Relaxed surfaces of TiPtGe (F-43m)

Miller indices refer to the conventional cell with roughly a = 5.9 Å. A slab's termination, or an adsorbate's site, needn't be the most stable one. Unless it was free, the lattice is the bulk crystal's, which may come from another functional.

A (100) slab (6 Ge, 6 Pt and 6 Ti atoms), relaxed in r2SCAN+rVV10:
18
Lattice="5.9304 0 0 0 5.9304 0 0 0 23.5956" pbc="T T F"
Pt 1.483 4.448 7.698
Ge 3.065 0.101 8.754
Ge 5.831 2.864 8.754
Ti 5.823 0.114 8.858
Ti 3.073 2.851 8.858
Pt 4.448 4.448 10.341
Pt 1.483 1.483 10.353
Ti 2.973 0 11.798
Ge 5.923 0 11.798
Ge 2.972 2.965 11.798
Ti 5.923 2.965 11.798
Pt 1.483 4.448 13.243
Pt 4.448 1.483 13.254
Ti 3.073 3.079 14.738
Ti 5.823 5.816 14.738
Ge 5.831 3.067 14.842
Ge 3.065 5.829 14.842
Pt 1.483 1.483 15.898

A (100) slab with CO added as an adsorbate (1 C, 12 Ge, 1 O, 12 Pt and 12 Ti atoms), relaxed in r2SCAN+rVV10 with the first 22 atoms held:
38
Lattice="5.9304 5.9304 0 -5.9304 5.9304 0 0 0 23.5956" pbc="T T F"
Pt -4.448 4.448 6.448
Pt 1.483 4.448 6.448
Ge -0.1 2.864 7.504
Ge -2.866 6.032 7.504
Ge 3.065 6.032 7.504
Ge -0.1 8.794 7.504
Ti -0.108 0.114 7.608
Ti -0.108 6.044 7.608
Ti -2.857 8.782 7.608
Ti 3.073 8.782 7.608
Pt 1.483 1.483 9.103
Pt -1.483 4.448 9.091
Pt 4.448 4.448 9.091
Pt 1.483 7.413 9.103
Ge -2.958 2.965 10.548
Ti -0.008 2.965 10.548
Ti -2.957 5.93 10.548
Ge -0.007 5.93 10.548
Ti 2.973 5.93 10.548
Ge 5.923 5.93 10.548
Ge -2.958 8.896 10.548
Ti -0.008 8.896 10.548
Pt 1.49 4.45 12.024
Pt -1.48 7.419 12.037
Pt 4.453 7.402 12.003
Pt 1.471 10.383 11.991
Ge -0.028 2.95 13.458
Ti 3.09 3.099 13.547
Ge -2.987 5.901 13.456
Ti -0.023 5.902 13.549
Ti -0.137 11.717 13.522
Ti -2.79 3.144 13.572
Ge 3.055 5.861 13.581
Ge -0.069 8.987 13.58
C -1.472 4.459 14.389
Pt 1.473 1.475 14.685
Pt 1.593 7.525 14.731
O -0.738 5.201 15.204

A (100) slab with CO added as an adsorbate (1 C, 12 Ge, 1 O, 12 Pt and 12 Ti atoms), relaxed in r2SCAN+rVV10 with the first 22 atoms held:
38
Lattice="5.9304 5.9304 0 -5.9304 5.9304 0 0 0 23.5956" pbc="T T F"
Pt -4.448 4.448 6.448
Pt 1.483 4.448 6.448
Ge -0.1 2.864 7.504
Ge -2.866 6.032 7.504
Ge 3.065 6.032 7.504
Ge -0.1 8.794 7.504
Ti -0.108 0.114 7.608
Ti -0.108 6.044 7.608
Ti -2.857 8.782 7.608
Ti 3.073 8.782 7.608
Pt 1.483 1.483 9.103
Pt -1.483 4.448 9.091
Pt 4.448 4.448 9.091
Pt 1.483 7.413 9.103
Ge -2.958 2.965 10.548
Ti -0.008 2.965 10.548
Ti -2.957 5.93 10.548
Ge -0.007 5.93 10.548
Ti 2.973 5.93 10.548
Ge 5.923 5.93 10.548
Ge -2.958 8.896 10.548
Ti -0.008 8.896 10.548
Pt -1.487 1.491 12.002
Pt -4.44 4.443 11.99
Pt 1.483 4.439 12
Pt -1.491 7.413 12.012
Ti -2.919 3.016 13.475
Ti 3.092 3.101 13.488
Ti -0.234 5.694 13.518
Ti -0.101 11.753 13.489
Ge -0.103 3.035 13.591
Ge -2.896 5.823 13.591
Ge 3.075 5.864 13.571
Ge -0.063 9.007 13.573
Pt 1.329 7.257 14.687
Pt -4.44 7.418 14.653
C 0.412 6.286 16.082
O 0.107 5.931 17.133

A (100) slab (12 Ge, 12 Pt and 12 Ti atoms), relaxed in HSE06+D4 with the first 22 atoms held:
36
Lattice="5.9304 5.9304 0 -5.9304 5.9304 0 0 0 23.5956" pbc="T T F"
Pt -4.448 4.448 6.448
Pt 1.483 4.448 6.448
Ge -0.1 2.864 7.504
Ge -2.866 6.032 7.504
Ge 3.065 6.032 7.504
Ge -0.1 8.794 7.504
Ti -0.108 0.114 7.608
Ti -0.108 6.044 7.608
Ti -2.857 8.782 7.608
Ti 3.073 8.782 7.608
Pt 1.483 1.483 9.103
Pt -1.483 4.448 9.091
Pt 4.448 4.448 9.091
Pt 1.483 7.413 9.103
Ge -2.958 2.965 10.548
Ti -0.008 2.965 10.548
Ti -2.957 5.93 10.548
Ge -0.007 5.93 10.548
Ti 2.973 5.93 10.548
Ge 5.923 5.93 10.548
Ge -2.958 8.896 10.548
Ti -0.008 8.896 10.548
Pt -1.483 1.483 11.981
Pt -4.448 4.448 11.969
Pt 1.483 4.448 11.969
Pt -1.483 7.413 11.981
Ti -2.861 3.077 13.456
Ti 3.07 3.077 13.456
Ti -0.104 5.819 13.456
Ti -0.104 11.749 13.456
Ge -0.104 3.072 13.563
Ge -2.862 5.824 13.563
Ge 3.069 5.824 13.563
Ge -0.104 9.002 13.563
Pt 1.483 1.483 14.628
Pt 1.483 7.413 14.628

A (100) slab with CO added as an adsorbate (1 C, 12 Ge, 1 O, 12 Pt and 12 Ti atoms), relaxed in HSE06+D4 with the first 22 atoms held:
38
Lattice="5.9304 5.9304 0 -5.9304 5.9304 0 0 0 23.5956" pbc="T T F"
Pt -4.448 4.448 6.448
Pt 1.483 4.448 6.448
Ge -0.1 2.864 7.504
Ge -2.866 6.032 7.504
Ge 3.065 6.032 7.504
Ge -0.1 8.794 7.504
Ti -0.108 0.114 7.608
Ti -0.108 6.044 7.608
Ti -2.857 8.782 7.608
Ti 3.073 8.782 7.608
Pt 1.483 1.483 9.103
Pt -1.483 4.448 9.091
Pt 4.448 4.448 9.091
Pt 1.483 7.413 9.103
Ge -2.958 2.965 10.548
Ti -0.008 2.965 10.548
Ti -2.957 5.93 10.548
Ge -0.007 5.93 10.548
Ti 2.973 5.93 10.548
Ge 5.923 5.93 10.548
Ge -2.958 8.896 10.548
Ti -0.008 8.896 10.548
Pt 1.494 4.443 11.997
Pt -1.487 7.424 12.01
Pt 4.457 7.4 11.981
Pt 1.469 10.387 11.968
Ge -0.031 2.96 13.427
Ge -2.976 5.895 13.426
Ti -2.802 3.133 13.52
Ti 3.107 3.117 13.507
Ti -0.016 5.91 13.527
Ti -0.138 11.714 13.479
Ge 3.061 5.853 13.56
Ge -0.075 8.993 13.559
C -1.469 4.467 14.276
Pt 1.476 1.476 14.659
Pt 1.612 7.544 14.686
O -0.743 5.2 15.125
